Relaxed point defects in NaAg3O4 (Pmmm)

Each is one defect in a periodic cell, named by the atoms that it adds and removes. Nearby atoms may have rearranged, and its site needn't be the most stable one. Unless it was free, the lattice is the bulk crystal's, which may come from another functional.

One O vacancy (Ag24Na8O31), relaxed in r2SCAN:
63
Lattice="6.1687 -5.6036 -6.1514 6.1687 5.6036 -6.1514 6.1687 5.6036 6.1514" pbc="T T T"
Ag 10.82 -0.025 -9.238
O 13.88 1.454 -7.719
Ag 9.287 2.72 -7.741
Ag 12.294 2.785 -7.748
O 10.817 1.293 -7.648
Na 6.155 -0.083 -6.11
Na 9.267 -0.083 -6.11
O 7.711 4.393 -4.826
O 7.711 -1.373 -4.682
O 10.946 -1.261 -4.659
O 13.88 4.276 -4.67
Ag 6.29 -2.938 -4.578
O 7.711 1.405 -4.626
Ag 12.358 2.827 -4.583
Ag 15.402 2.827 -4.583
Ag 6.241 2.878 -4.621
Ag 9.181 2.878 -4.621
O 4.645 4.207 -4.626
O 10.777 4.207 -4.626
O 10.83 6.999 -4.598
O 16.929 6.999 -4.598
O 4.678 1.502 -4.51
O 10.744 1.502 -4.51
Ag 7.711 5.765 -3.223
Ag 4.607 0.019 -3.101
Ag 7.711 -0.03 -3.126
Ag 10.815 0.019 -3.101
Ag 10.771 5.578 -3.087
Ag 13.88 5.603 -3.09
O 7.711 -1.465 -1.662
O 13.88 9.67 -1.685
O 4.593 -1.396 -1.595
Ag 6.209 2.742 -1.587
Ag 9.213 2.742 -1.587
O 4.672 4.112 -1.628
O 7.711 4.127 -1.582
O 10.75 4.112 -1.628
O 13.88 4.19 -1.593
Ag 12.303 8.324 -1.59
Ag 9.296 8.389 -1.597
O 7.711 1.304 -1.538
O 4.68 1.354 -1.531
O 10.742 1.354 -1.531
Ag 3.067 2.739 -1.523
Ag 12.355 2.739 -1.523
O 10.773 6.897 -1.496
O 13.88 6.955 -1.547
O 1.542 1.255 -1.439
Na 3.174 -0.082 -0.106
Na 6.178 0.008 0.009
Na 9.243 0.008 0.009
Na 6.204 5.581 -0.05
Na 9.218 5.581 -0.05
O 7.711 4.195 1.532
O 10.645 4.343 1.492
O 7.711 1.453 1.575
Ag 2.963 2.666 1.573
Ag 6.145 2.836 1.574
Ag 9.277 2.836 1.574
O 7.711 6.988 1.574
Ag 7.711 5.571 3.081
O 4.66 4.208 4.556
Na 6.079 5.521 6.045
